Relaxed point defects in Cu2HgGeSe2S2 (C2)

Each is one defect in a periodic cell, named by the atoms that it adds and removes. Nearby atoms may have rearranged, and its site needn't be the most stable one. Unless it was free, the lattice is the bulk crystal's, which may come from another functional.

Hg in place of one S atom (Cu12Ge6Hg7S11Se12, charge +1, atomic moments summing to 0.8 μB), loosely relaxed in r2SCAN:
48
Lattice="3.4832 -8.4627 5.0308 3.4832 8.4627 5.0308 -5.1402 0 10.0746" pbc="T T T"
Hg 0.966 1.571 2.012
Cu 1.104 -2.842 3.658
Cu 1.4 3.213 4.075
Se -0.572 -1.275 4.375
Hg 3.438 -0.046 5.078
Hg 3.413 5.668 5.174
Se 1.39 -4.11 5.739
Se 1.419 1.548 5.754
Cu -0.303 -0.066 6.431
S 4.031 -1.547 7.09
S -2.01 1.285 7.114
S 4.051 4.086 7.103
Ge 2.17 -8.362 7.533
Ge 2.189 -2.765 7.563
Ge 2.197 2.889 7.602
S 0.336 -1.548 8.033
S 0.365 4.119 8.094
Cu -1.407 2.824 8.647
Cu -1.388 -2.866 8.721
Cu 4.612 -0.087 8.721
Se 2.839 -4.123 9.428
Se -3.125 -1.314 9.422
Se 2.967 1.554 9.425
Hg 0.81 -5.792 10.053
Hg 0.97 -0.071 10.055
Hg 0.945 5.61 10.159
Se -1.029 1.616 10.723
Se -1.139 -4.122 10.78
Se 4.823 -1.321 10.774
Cu -2.303 -0.229 11.343
Cu 3.17 -2.932 11.507
Cu 3.19 2.74 11.516
S 1.467 -1.543 12.116
S 1.493 4.097 12.165
Ge -0.367 -8.397 12.624
Ge -0.363 -2.767 12.587
Ge -0.349 2.894 12.651
S -2.226 -1.567 13.11
S 3.719 1.226 13.09
S -2.131 4.237 13.07
Cu 1.984 -0.071 13.74
Se 0.425 -4.052 14.438
Se 0.328 1.527 14.482
Hg -1.749 -5.481 14.863
Se 2.374 -1.259 15.803
Cu 0.656 -2.801 16.483
Cu 0.652 2.752 16.55
S 1.22 1.228 18.135

Hg in place of one S atom (Cu12Ge6Hg7S11Se12, charge -1, atomic moments summing to 0.7 μB), relaxed in r2SCAN:
48
Lattice="3.4832 -8.4627 5.0308 3.4832 8.4627 5.0308 -5.1402 0 10.0746" pbc="T T T"
Hg 1.449 1.291 2.581
Cu 1.151 -2.75 3.61
Se -0.548 -1.125 4.199
Cu 1.448 3.384 4.155
Hg 3.368 -0.023 4.994
Hg 3.398 5.697 5.205
Hg 3.296 -6.136 5.463
Se 1.417 -4.027 5.65
Se 1.42 1.661 5.817
Cu -0.318 -0.034 6.339
S 3.986 -1.528 7.009
S -2.037 1.297 7.071
S 4.041 4.129 7.119
Ge 2.146 -8.093 7.268
Ge 2.134 -2.742 7.49
Ge 2.167 2.95 7.668
S 0.322 -1.47 7.991
S 0.319 4.175 8.113
Cu 4.653 -0.059 8.593
Cu -1.483 2.882 8.616
Cu -1.411 -2.796 8.658
Se 2.8 -4.089 9.381
Se -3.169 -1.281 9.359
Se 2.986 1.551 9.407
Hg 0.809 -5.846 9.974
Hg 1.018 -0.132 10.091
Hg 1.026 5.79 10.068
Se -0.938 1.644 10.644
Se -1.119 -4.121 10.682
Se 4.786 -1.282 10.668
Cu -2.164 -0.262 11.216
Cu 3.206 2.868 11.421
Cu 3.214 -2.907 11.476
S 1.46 -1.617 12.149
S 1.476 4.182 12.085
Ge -0.35 -2.911 12.598
Ge -0.35 2.964 12.575
S -2.135 -1.597 13.009
S 3.602 1.284 12.99
S -2.114 4.331 13.023
Cu 1.929 -0.052 13.708
Se 0.271 1.583 14.422
Se 0.178 -4.255 14.455
Se 2.323 -1.271 15.741
Cu 0.571 -2.84 16.347
Cu 0.635 2.822 16.482
Ge 3.048 0.088 17.576
S 1.223 1.293 18.039

Hg in place of one Se atom (Cu12Ge6Hg7S12Se11, charge +2), relaxed in r2SCAN:
48
Lattice="3.4832 -8.4627 5.0308 3.4832 8.4627 5.0308 -5.1402 0 10.0746" pbc="T T T"
S 0.536 1.335 1.957
Cu 1.192 -2.771 3.549
Cu 1.432 2.55 3.581
Se -0.516 -1.23 4.336
Se 1.435 -3.998 5.648
Se 1.436 1.572 5.724
Cu -0.28 -0.023 6.412
S 4.074 -1.496 7.037
S 4.109 4.144 7.036
S -1.972 1.297 7.132
Ge 2.2 -8.369 7.528
Ge 2.194 -2.675 7.483
Ge 2.26 2.947 7.536
S 0.363 -1.464 8.024
S 0.381 4.122 8.046
Cu -1.394 -2.757 8.64
Cu 4.668 0.03 8.565
Cu -1.376 2.812 8.703
Se -3.1 -1.23 9.416
Se 2.986 1.598 9.36
Hg 3.074 -4.164 9.563
Hg 0.92 0.069 10.024
Hg 0.93 5.67 10.098
Hg 0.712 -5.847 10.158
Se -1.062 -4.023 10.697
Se 4.942 -1.216 10.675
Se -1.11 1.596 10.759
Cu 3.251 2.881 11.415
Cu -2.827 0.041 11.462
Cu 3.358 -2.624 11.789
S 1.481 -1.447 12.074
S 1.499 4.168 12.106
Ge -0.377 -8.386 12.606
Ge -0.333 -2.711 12.584
Ge -0.336 2.931 12.586
S -2.182 -1.48 13.032
S 3.848 1.364 13.012
S -2.22 4.141 13.08
Cu 2.136 0.015 13.696
Se 0.423 -4.047 14.413
Se 0.417 1.585 14.418
Hg -1.685 -5.544 15.039
Hg -1.625 0.021 15.061
Hg -1.629 5.65 15.106
Se 2.364 -1.233 15.773
Cu 0.671 -2.828 16.498
Cu 0.735 2.836 16.464
S 1.292 1.341 18.088

Hg in place of one Se atom (Cu12Ge6Hg7S12Se11, charge -2), loosely relaxed in r2SCAN:
48
Lattice="3.4832 -8.4627 5.0308 3.4832 8.4627 5.0308 -5.1402 0 10.0746" pbc="T T T"
S 0.573 1.387 1.952
Cu 1.132 -2.789 3.534
Cu 1.595 2.467 3.587
Se -0.511 -1.164 4.287
Hg 3.415 -5.544 4.942
Hg 3.348 5.566 5.008
Se 1.405 -4.02 5.578
Se 1.416 1.515 5.745
Cu -0.394 -0.025 6.413
S 4.024 -1.483 7.001
S -2.124 1.301 7.026
S 4.023 4.114 7.033
Ge 2.141 -8.185 7.572
Ge 2.181 2.912 7.561
Ge 2.234 -2.944 7.66
S 0.287 -1.579 7.905
S 0.329 4.095 8.179
Cu -1.49 2.757 8.637
Cu -1.453 -2.832 8.671
Cu 4.629 -0.074 8.665
Se -3.211 -1.325 9.404
Se 2.948 1.554 9.384
Hg 3.926 -3.868 9.691
Hg 0.907 -0.111 9.827
Hg 1.426 -5.038 10.125
Hg 0.98 5.759 10.113
Se -1.094 1.481 10.656
Se -1.214 -4.036 10.766
Se 4.908 -1.166 10.838
Cu -2.868 0.001 11.414
Cu 3.303 2.81 11.442
Cu 3.266 -2.614 11.945
S 1.397 -1.411 12.082
S 1.548 4.135 12.058
Ge -0.268 2.858 12.442
Ge -0.444 -2.688 12.539
Ge -0.389 -8.393 12.597
S -2.116 4.061 12.927
S -2.255 -1.437 13.059
S 3.845 1.478 13.17
Cu 2.161 0.059 13.676
Se 0.371 -4.025 14.37
Se 0.41 1.605 14.373
Hg -1.579 0.005 15.137
Se 2.345 -1.245 15.754
Cu 0.613 -2.828 16.489
Cu 0.665 2.776 16.496
S 1.233 1.283 18.107

Hg in place of one Se atom (Cu12Ge6Hg7S12Se11, charge -4), loosely relaxed in r2SCAN:
48
Lattice="3.4832 -8.4627 5.0308 3.4832 8.4627 5.0308 -5.1402 0 10.0746" pbc="T T T"
S 0.795 1.303 2.041
Cu 1.103 -2.858 3.543
Cu 1.367 2.384 3.861
Se -0.508 -1.164 4.174
Hg 3.363 5.648 4.89
Se 1.533 -4.062 5.575
Se 1.309 1.451 5.976
Cu -0.56 -0.166 6.362
S 3.919 -1.217 6.648
S 4.018 4.104 6.97
S -2.141 1.274 7.112
Ge 2.318 -2.661 7.455
Ge 2.188 2.95 7.63
S 0.324 -1.522 7.935
S 0.367 4.105 8.322
Cu 4.528 -0.1 8.512
Cu -1.415 2.691 8.741
Cu -1.335 -2.893 8.757
Se -3.13 -1.352 9.42
Se 3.014 1.572 9.406
Hg 3.338 -3.897 9.537
Hg 0.876 -0.02 9.876
Hg 1.292 -5.505 9.971
Hg 1.19 5.78 10.348
Se 4.528 -1.593 10.482
Se -1.089 -4.158 10.8
Se -0.973 1.555 10.798
Cu -2.663 -0.034 11.415
Cu 3.501 2.669 11.492
Cu 3.133 -2.821 11.966
S 1.386 -1.452 12.137
S 1.876 4.114 12.083
Ge 5.62 0.13 12.222
Ge -0.343 3.365 12.514
Ge -0.398 -2.763 12.583
S -2.247 -1.557 13.03
S 3.813 1.265 13.204
S -2.909 4.256 13.194
Cu 2.049 -0.038 13.793
Se 0.441 1.735 14.339
Se 0.44 -4.06 14.413
Hg -1.719 0.41 14.71
Hg -1.538 -5.64 15.258
Se 2.355 -1.351 15.847
Cu 0.403 -2.764 16.484
Cu 0.661 2.723 16.543
Ge 3.048 0.036 17.671
S 1.226 1.255 18.202

Hg in place of one Se atom (Cu12Ge6Hg7S12Se11, charge +1, atomic moments summing to 0.8 μB), loosely relaxed in r2SCAN:
48
Lattice="3.4832 -8.4627 5.0308 3.4832 8.4627 5.0308 -5.1402 0 10.0746" pbc="T T T"
S 0.54 1.349 1.951
Cu 1.197 -2.771 3.562
Cu 1.439 2.559 3.584
Se -0.507 -1.214 4.322
Hg 3.423 -5.524 4.969
Se 1.427 -3.987 5.645
Se 1.454 1.564 5.722
Cu -0.284 -0.009 6.4
S 4.074 -1.468 6.999
S 4.103 4.148 7.036
S -1.985 1.288 7.144
Ge 2.204 -8.352 7.524
Ge 2.257 2.942 7.537
Ge 2.24 -2.729 7.557
S 0.35 -1.481 7.98
S 0.397 4.128 8.089
Cu -1.404 -2.763 8.639
Cu 4.657 0.023 8.566
Cu -1.377 2.819 8.695
Se -3.111 -1.233 9.415
Se 2.975 1.589 9.363
Hg 3.056 -4.223 9.678
Hg 0.903 0.021 9.956
Hg 0.955 5.69 10.118
Hg 0.753 -5.817 10.162
Se -1.078 -4.013 10.699
Se 4.936 -1.211 10.677
Se -1.094 1.588 10.748
Cu 3.259 2.87 11.409
Cu -2.824 0.053 11.451
Cu 3.378 -2.617 11.817
S 1.485 -1.442 12.064
S 1.502 4.155 12.109
Ge -0.379 -8.381 12.606
Ge -0.331 -2.703 12.576
Ge -0.342 2.931 12.576
S -2.187 -1.478 13.012
S 3.848 1.368 13.014
S -2.229 4.145 13.056
Cu 2.137 0.018 13.686
Se 0.414 -4.048 14.405
Se 0.417 1.593 14.411
Hg -1.621 0.01 15.063
Hg -1.638 5.641 15.103
Se 2.373 -1.229 15.77
Cu 0.652 -2.819 16.484
Cu 0.73 2.835 16.468
S 1.289 1.341 18.093

Hg in place of one Se atom (Cu12Ge6Hg7S12Se11, charge -1, atomic moments summing to 0.7 μB), loosely relaxed in r2SCAN:
48
Lattice="3.4832 -8.4627 5.0308 3.4832 8.4627 5.0308 -5.1402 0 10.0746" pbc="T T T"
S 0.582 1.382 1.955
Cu 1.154 -2.772 3.523
Cu 1.562 2.495 3.604
Se -0.507 -1.177 4.291
Hg 3.403 -5.525 4.97
Hg 3.426 5.63 5.014
Se 1.38 -4.002 5.575
Se 1.475 1.488 5.746
Cu -0.397 0.03 6.379
S -2.093 1.375 7.026
S 4.063 4.133 7.014
S 4.006 -1.564 7.069
Ge 2.183 -8.248 7.537
Ge 2.22 2.92 7.537
Ge 2.108 -2.923 7.685
S 0.229 -1.511 7.9
S 0.383 4.115 8.175
Cu 4.619 -0.037 8.609
Cu -1.44 2.807 8.648
Cu -1.468 -2.818 8.677
Se -3.168 -1.245 9.393
Se 2.936 1.557 9.358
Hg 3.714 -4.002 9.79
Hg 0.885 -0.078 9.843
Hg 1.22 -5.293 9.906
Hg 0.991 5.734 10.163
Se -1.106 -4.04 10.733
Se -1.083 1.547 10.687
Se 4.911 -1.19 10.769
Cu -2.818 0.036 11.429
Cu 3.29 2.807 11.402
Cu 3.321 -2.584 11.962
S 1.427 -1.421 12.064
S 1.533 4.11 12.101
Ge -0.305 2.872 12.52
Ge -0.377 -8.339 12.581
Ge -0.394 -2.694 12.554
S -2.222 -1.452 13.033
S -2.158 4.101 12.994
S 3.821 1.396 13.08
Cu 2.125 0.021 13.705
Se 0.385 -4.027 14.385
Se 0.393 1.577 14.419
Hg -1.567 -0.094 15.175
Se 2.356 -1.242 15.78
Cu 0.62 -2.832 16.488
Cu 0.718 2.822 16.485
S 1.239 1.307 18.103

Hg in place of one Cu atom (Cu11Ge6Hg7S12Se12, charge +1), loosely relaxed in r2SCAN:
48
Lattice="3.4832 -8.4627 5.0308 3.4832 8.4627 5.0308 -5.1402 0 10.0746" pbc="T T T"
S 0.397 1.479 2.073
Cu 1.123 -2.889 3.674
Cu 1.153 2.859 3.699
Se -0.519 -1.24 4.351
Hg 3.375 5.58 5.072
Hg 3.512 0.079 5.164
Se 1.404 -4.087 5.749
Se 1.425 1.579 5.724
Cu -0.266 -0.028 6.423
S -2.006 1.3 7.047
S 4.071 -1.534 7.084
S 4.063 4.122 7.067
Ge 2.146 -8.364 7.578
Ge 2.208 -2.733 7.55
Ge 2.204 2.919 7.553
S 0.367 -1.5 8.022
S 0.373 4.157 8.031
Cu -1.393 2.833 8.573
Cu -1.293 -2.895 8.664
Cu 4.651 -0.026 8.665
Se -3.156 -1.409 9.211
Se 2.93 -4.042 9.418
Se 2.988 1.584 9.376
Hg 1.039 -0.073 10.039
Hg 0.901 -5.627 10.052
Hg 0.925 5.65 10.077
Se 4.916 -1.222 10.75
Se -0.924 1.681 10.662
Se -1.142 -4.064 10.767
Hg -2.801 -0.012 11.421
Cu 3.244 -2.823 11.472
Cu 3.217 2.759 11.473
S 1.485 -1.517 12.109
S 1.509 4.127 12.101
Ge -0.39 -8.357 12.518
Ge -0.331 -2.763 12.597
Ge -0.347 2.951 12.618
S 3.787 1.297 13.092
S -2.237 4.114 13.061
S -2.171 -1.628 13.284
Cu 2.056 -0.034 13.705
Se 0.42 -4.097 14.428
Se 0.39 1.574 14.425
Hg -1.71 -5.552 14.993
Se 2.335 -1.267 15.747
Cu 0.659 -2.861 16.496
Cu 0.66 2.789 16.499
S 1.252 1.295 18.095

Hg in place of one Ge atom (Cu12Ge5Hg7S12Se12, charge -2), relaxed in r2SCAN:
48
Lattice="3.4832 -8.4627 5.0308 3.4832 8.4627 5.0308 -5.1402 0 10.0746" pbc="T T T"
S 0.866 1.376 2.069
Cu 1.22 -2.89 3.693
Cu 1.249 2.885 3.676
Se -0.396 -1.322 4.523
Hg 3.331 -0.014 5.005
Hg 3.411 5.751 5.063
Se 1.51 -4.174 5.73
Se 1.381 1.62 5.742
Cu -0.262 -0.029 6.524
S 4.008 -1.529 6.996
S -2.005 1.333 7.08
S 4.057 4.169 7.058
Hg 2.203 -8.334 7.544
Ge 2.2 -2.784 7.55
Ge 2.201 2.965 7.548
S 0.346 4.168 8.043
S 0.39 -1.531 8.107
Cu 4.648 -0.018 8.576
Cu -1.387 -2.829 8.699
Cu -1.384 2.823 8.677
Se 2.884 -4.165 9.377
Se -3.083 -1.233 9.394
Se 3.014 1.628 9.362
Hg 0.812 -5.783 9.943
Hg 0.992 5.753 10.036
Hg 1.065 -0.013 10.095
Se 4.801 -1.322 10.57
Se -0.98 1.577 10.719
Se -1.124 -4.079 10.761
Cu 3.187 -2.887 11.412
Cu -2.668 -0.021 11.445
Cu 3.137 2.881 11.436
S 1.485 -1.544 12.133
S 1.425 4.205 12.111
Ge -0.369 -8.357 12.587
Ge -0.368 -2.753 12.587
Ge -0.371 2.943 12.589
S -2.222 -1.546 13.043
S 3.541 1.369 13.035
S -2.17 4.2 13.07
Cu 1.937 -0.027 13.736
Se 0.379 -4.079 14.416
Se 0.242 1.571 14.454
Hg -1.56 -5.791 15.231
Se 2.344 -1.24 15.787
Cu 0.641 -2.836 16.479
Cu 0.637 2.814 16.492
S 1.263 1.33 18.094

Ge in place of one S atom (Cu12Ge7Hg6S11Se12, charge -2), loosely relaxed in r2SCAN:
48
Lattice="3.4832 -8.4627 5.0308 3.4832 8.4627 5.0308 -5.1402 0 10.0746" pbc="T T T"
Ge 0.897 1.26 2.225
Cu 1.141 -2.806 3.613
Cu 1.165 3.022 3.689
Se -0.626 -1.305 4.355
Hg 3.392 -0.031 5.002
Hg 3.468 5.774 5.132
Hg 3.497 -5.859 5.379
Se 1.41 -4.022 5.693
Se 1.43 1.653 5.653
Cu -0.254 0.005 6.345
S 4.031 -1.516 7.044
S -2.011 1.315 7.043
S 4.044 4.135 7.064
Ge 2.274 -8.262 7.546
Ge 2.167 -2.721 7.522
Ge 2.201 2.888 7.566
S 0.357 -1.444 8.008
S 0.333 4.106 8.042
Cu -1.345 -2.848 8.602
Cu 4.697 -0.053 8.652
Cu -1.431 2.8 8.659
Se -3.057 -1.291 9.298
Se 2.885 -3.994 9.431
Se 3.035 1.577 9.407
Hg 0.898 -5.701 9.974
Hg 0.99 0.014 10.06
Hg 0.882 5.617 10.083
Se -1.104 -4.07 10.71
Se -1.075 1.556 10.72
Se 4.876 -1.23 10.775
Cu -2.72 -0.171 11.359
Cu 3.227 -2.809 11.531
Cu 3.271 2.809 11.49
S 1.456 -1.503 12.112
S 1.474 4.091 12.091
Ge -0.394 -8.357 12.549
Ge -0.346 -2.792 12.605
Ge -0.4 2.921 12.583
S -2.19 -1.569 13.032
S 3.747 1.26 13.068
S -2.164 4.243 13.107
Cu 1.994 -0.021 13.723
Se 0.345 -4.12 14.419
Se 0.309 1.581 14.437
Se 2.327 -1.259 15.76
Cu 0.625 -2.864 16.458
Cu 0.667 2.832 16.494
S 1.264 1.31 18.055

Ge in place of one S atom (Cu12Ge7Hg6S11Se12, charge -1, atomic moments summing to 0.7 μB), loosely relaxed in r2SCAN:
48
Lattice="3.4832 -8.4627 5.0308 3.4832 8.4627 5.0308 -5.1402 0 10.0746" pbc="T T T"
Ge 0.904 1.301 2.23
Cu 1.144 -2.79 3.601
Cu 1.303 3.03 3.802
Se -0.628 -1.313 4.364
Hg 3.43 -0.032 5.039
Hg 3.442 5.721 5.129
Hg 3.5 -5.894 5.33
Se 1.441 -4.038 5.665
Se 1.437 1.6 5.727
Cu -0.291 -0.02 6.374
S 4.026 -1.524 7.068
S -2.026 1.313 7.061
S 4.039 4.129 7.068
Ge 2.26 -8.306 7.542
Ge 2.159 -2.739 7.508
Ge 2.191 2.914 7.584
S 0.329 -1.486 8.012
S 0.332 4.131 8.025
Cu -1.413 -2.819 8.648
Cu -1.446 2.843 8.628
Cu 4.67 -0.032 8.659
Se 2.879 -4.076 9.376
Se -3.12 -1.247 9.36
Se 2.987 1.58 9.403
Hg 0.849 -5.729 10.001
Hg 0.98 -0.039 10.051
Hg 0.861 5.615 10.1
Se -1.128 -4.073 10.716
Se -1.028 1.623 10.686
Se 4.876 -1.238 10.758
Cu -2.545 -0.085 11.369
Cu 3.221 -2.85 11.451
Cu 3.272 2.827 11.471
S 1.474 -1.524 12.095
S 1.491 4.113 12.112
Ge -0.417 -8.347 12.561
Ge -0.353 -2.776 12.583
Ge -0.365 2.922 12.593
S -2.191 -1.536 13.047
S 3.769 1.268 13.039
S -2.141 4.249 13.06
Cu 2.023 -0.022 13.695
Se 0.32 -4.103 14.398
Se 0.32 1.563 14.43
Se 2.32 -1.242 15.762
Cu 0.617 -2.845 16.43
Cu 0.647 2.816 16.484
S 1.237 1.321 18.068

Ge in place of one Se atom (Cu12Ge7Hg6S12Se11, charge -2), loosely relaxed in r2SCAN:
48
Lattice="3.4832 -8.4627 5.0308 3.4832 8.4627 5.0308 -5.1402 0 10.0746" pbc="T T T"
S 0.623 1.299 1.986
Cu 1.122 -2.823 3.608
Cu 1.157 2.815 3.552
Se -0.541 -1.205 4.317
Hg 3.474 0.008 5.034
Hg 3.38 5.616 5
Hg 3.435 -5.59 5.074
Se 1.44 -3.998 5.701
Se 1.429 1.578 5.7
Cu -0.321 0.023 6.399
S 4.053 -1.482 6.998
S -2.079 1.321 7.056
S 4.014 4.121 7.057
Ge 2.183 -8.332 7.478
Ge 2.172 2.898 7.562
Ge 2.257 -2.779 7.681
S 0.323 -1.498 7.957
S 0.334 4.123 8.102
Cu -1.372 -2.836 8.694
Cu 4.643 -0.082 8.689
Cu -1.424 2.771 8.668
Se -3.157 -1.31 9.385
Se 2.952 1.555 9.396
Ge 3.275 -4.009 9.474
Hg 1.231 -5.345 9.976
Hg 0.902 -0.084 9.981
Hg 0.97 5.656 10.103
Se -1.096 1.536 10.738
Se -1.174 -4.082 10.77
Se 4.826 -1.324 10.777
Cu -2.812 -0.069 11.431
Cu 3.088 -2.889 11.511
Cu 3.318 2.785 11.463
S 1.427 -1.475 12.143
S 1.569 4.121 12.107
Ge -0.31 2.923 12.548
Ge -0.377 -8.374 12.6
Ge -0.411 -2.736 12.567
S -2.194 4.085 13.018
S -2.243 -1.509 13.081
S 3.835 1.306 13.086
Cu 2.091 0.009 13.743
Se 0.369 -4.07 14.402
Se 0.376 1.6 14.437
Se 2.368 -1.265 15.789
Cu 0.649 -2.849 16.491
Cu 0.652 2.784 16.551
S 1.246 1.282 18.149

Ge in place of one Se atom (Cu12Ge7Hg6S12Se11, charge -1, atomic moments summing to 0.7 μB), loosely relaxed in r2SCAN:
48
Lattice="3.4832 -8.4627 5.0308 3.4832 8.4627 5.0308 -5.1402 0 10.0746" pbc="T T T"
S 0.563 1.344 2.017
Cu 1.135 -2.829 3.603
Cu 1.26 2.754 3.644
Se -0.529 -1.216 4.335
Hg 3.432 -5.595 5.012
Hg 3.435 5.629 5.018
Se 1.432 -4.027 5.693
Se 1.426 1.539 5.733
Cu -0.332 -0.011 6.437
S 4.026 -1.467 6.996
S -2.083 1.312 7.042
S 4.028 4.111 7.05
Ge 2.167 -8.323 7.541
Ge 2.254 -2.796 7.641
Ge 2.189 2.895 7.561
S 0.329 -1.541 7.979
S 0.337 4.091 8.113
Cu -1.395 -2.857 8.689
Cu 4.641 -0.068 8.67
Cu -1.459 2.772 8.653
Se -3.13 -1.281 9.398
Se 2.955 1.559 9.394
Ge 3.281 -4.012 9.509
Hg 1.215 -5.32 9.996
Hg 0.888 -0.05 9.959
Hg 0.945 5.681 10.1
Se -1.124 1.547 10.725
Se -1.173 -4.101 10.764
Se 4.894 -1.266 10.766
Cu -2.859 -0.014 11.452
Cu 3.289 2.789 11.472
Cu 3.223 -2.832 11.599
S 1.44 -1.498 12.086
S 1.523 4.121 12.088
Ge -0.33 2.906 12.539
Ge -0.379 -8.381 12.59
Ge -0.411 -2.735 12.553
S -2.19 4.117 13.024
S -2.246 -1.502 13.057
S 3.819 1.322 13.103
Cu 2.092 -0.024 13.706
Se 0.363 -4.058 14.401
Se 0.382 1.575 14.401
Hg -1.644 0.009 15.078
Se 2.347 -1.268 15.785
Cu 0.611 -2.833 16.491
Cu 0.646 2.757 16.516
S 1.246 1.279 18.127

Ge in place of one Cu atom (Cu11Ge7Hg6S12Se12, charge +3), loosely relaxed in r2SCAN:
48
Lattice="3.4832 -8.4627 5.0308 3.4832 8.4627 5.0308 -5.1402 0 10.0746" pbc="T T T"
S 0.604 1.32 2.005
Cu 1.16 -2.778 3.61
Cu 1.219 2.798 3.6
Se -0.536 -1.252 4.365
Hg 3.504 0.162 5.25
Hg 3.309 5.488 5.162
Se 1.434 -4.061 5.67
Se 1.387 1.599 5.717
Cu -0.28 -0.017 6.423
S 4.044 -1.52 7.067
S -1.999 1.324 7.082
S 4.06 4.084 7.11
Ge 2.194 -2.748 7.521
Ge 2.164 2.907 7.571
S 0.315 -1.547 7.983
S 0.321 4.124 8.065
Cu -1.359 -2.895 8.734
Cu 4.574 -0.015 8.671
Cu -1.454 2.818 8.675
Se 2.975 -4.094 9.35
Se -3.156 -1.316 9.384
Se 2.929 1.598 9.418
Hg 1.104 -0.18 9.955
Hg 0.936 -5.633 10.054
Hg 0.902 5.634 10.059
Se 4.897 -1.263 10.716
Se -1.04 1.564 10.73
Se -1.143 -4.118 10.783
Cu 3.234 -2.893 11.449
Ge -2.77 0.011 11.382
Cu 3.216 2.839 11.476
S 1.529 -1.5 12.095
S 1.465 4.141 12.123
Ge -0.389 -8.295 12.542
Ge -0.293 -2.74 12.523
Ge 5.64 0.01 12.582
Ge -0.356 2.951 12.696
S 3.872 1.329 13.037
S -2.215 -1.463 13.085
S -2.214 4.16 13.071
Cu 2.151 -0.008 13.692
Se 0.403 -3.996 14.442
Se 0.42 1.539 14.442
Hg -1.691 -5.506 14.923
Se 2.372 -1.232 15.791
Cu 0.681 -2.796 16.529
Cu 0.641 2.742 16.527
S 1.222 1.274 18.145

Ge in place of one Cu atom (Cu11Ge7Hg6S12Se12, charge +1), relaxed in r2SCAN:
48
Lattice="3.4832 -8.4627 5.0308 3.4832 8.4627 5.0308 -5.1402 0 10.0746" pbc="T T T"
S 0.235 1.683 2.035
Cu 1.156 -2.871 3.621
Cu 1.168 2.866 3.713
Se -0.478 -1.199 4.291
Hg 3.514 0.04 5.135
Hg 3.479 5.657 5.062
Se 1.358 -4.059 5.727
Se 1.437 1.557 5.712
Cu -0.261 -0.052 6.41
S -1.989 1.307 7.001
S 4.077 -1.548 7.082
S 4.064 4.117 7.05
Ge 2.21 -2.741 7.544
Ge 2.211 2.906 7.54
Ge 2.121 -8.29 7.555
S 0.354 -1.523 8.015
S 0.384 4.13 8.043
Cu -1.339 2.759 8.592
Cu -1.318 -2.917 8.651
Cu 4.643 -0.031 8.665
Se -3.064 -1.295 9.271
Se 2.939 -4.012 9.436
Se 2.961 1.565 9.382
Hg 0.912 -5.61 9.998
Hg 0.996 -0.102 10.046
Hg 0.97 5.691 10.047
Se -1.063 1.562 10.725
Se -1.124 -4.083 10.769
Se 4.948 -1.221 10.752
Cu 3.27 -2.817 11.5
Cu 3.198 2.77 11.472
Ge -2.988 0.009 11.591
S 1.507 -1.522 12.125
S 1.463 4.116 12.075
Ge -0.362 -8.343 12.509
Ge -0.253 -2.83 12.612
Ge -0.378 2.924 12.62
S 3.724 1.292 13.095
S -2.222 4.131 13.099
S -2.053 -1.722 13.322
Cu 2.033 -0.062 13.753
Se 0.503 -4.157 14.444
Se 0.378 1.572 14.433
Hg -1.748 -5.448 14.868
Se 2.354 -1.295 15.777
Cu 0.655 -2.887 16.501
Cu 0.664 2.788 16.501
S 1.253 1.279 18.08

Ge in place of one Cu atom (Cu11Ge7Hg6S12Se12, charge +2, atomic moments summing to 0.8 μB), relaxed in r2SCAN:
48
Lattice="3.4832 -8.4627 5.0308 3.4832 8.4627 5.0308 -5.1402 0 10.0746" pbc="T T T"
S 0.435 1.458 2.042
Cu 1.145 -2.832 3.63
Cu 1.191 2.824 3.659
Se -0.525 -1.238 4.348
Hg 3.377 5.57 5.115
Hg 3.507 0.101 5.195
Se 1.41 -4.072 5.706
Se 1.412 1.581 5.727
Cu -0.269 -0.028 6.423
S -2.001 1.309 7.04
S 4.062 -1.535 7.076
S 4.066 4.101 7.077
Ge 2.205 -2.746 7.538
Ge 2.137 -8.386 7.567
Ge 2.191 2.915 7.559
S 0.354 -1.52 8.005
S 0.352 4.137 8.044
Cu -1.422 2.82 8.606
Cu -1.321 -2.883 8.701
Cu 4.623 -0.02 8.658
Se -3.134 -1.339 9.281
Se 2.955 -4.066 9.391
Se 2.959 1.582 9.391
Hg 0.915 -5.624 10.042
Hg 1.06 -0.127 10.013
Hg 0.924 5.645 10.068
Se 4.906 -1.234 10.735
Se -1.004 1.627 10.684
Se -1.139 -4.093 10.776
Ge -2.817 0.01 11.445
Cu 3.234 -2.858 11.464
Cu 3.211 2.801 11.463
S 1.5 -1.517 12.114
S 1.486 4.138 12.114
Ge -0.385 -8.328 12.514
Ge -0.298 -2.785 12.581
Ge -0.356 2.952 12.646
S 3.798 1.312 13.066
S -2.221 4.143 13.081
S -2.148 -1.607 13.237
Cu 2.084 -0.028 13.712
Se 0.394 1.564 14.426
Se 0.425 -4.075 14.451
Hg -1.715 -5.518 14.941
Se 2.36 -1.261 15.766
Cu 0.677 -2.835 16.515
Cu 0.652 2.763 16.505
S 1.246 1.287 18.109
